Relaxed structures: bilayer VNi2Te3

The layers stand free in vacuum.

One layer alone (4 Ni, 6 Te and 2 V atoms), relaxed in r2SCAN+rVV10:
12
Lattice="3.6766 0 0 0 10.475 0 0 0 25.92" pbc="T T F"
Te 0.919 1.535 14.519
Te 2.757 8.515 14.551
Te 2.757 4.846 14.737
Ni 2.757 0.29 15.673
V 2.757 2.741 16.322
Ni 0.919 4.947 16.412
Ni 2.757 6.801 16.368
V 0.919 9.008 16.458
Ni 0.919 0.983 17.109
Te 0.919 6.903 18.043
Te 0.919 3.234 18.23
Te 2.757 10.213 18.263
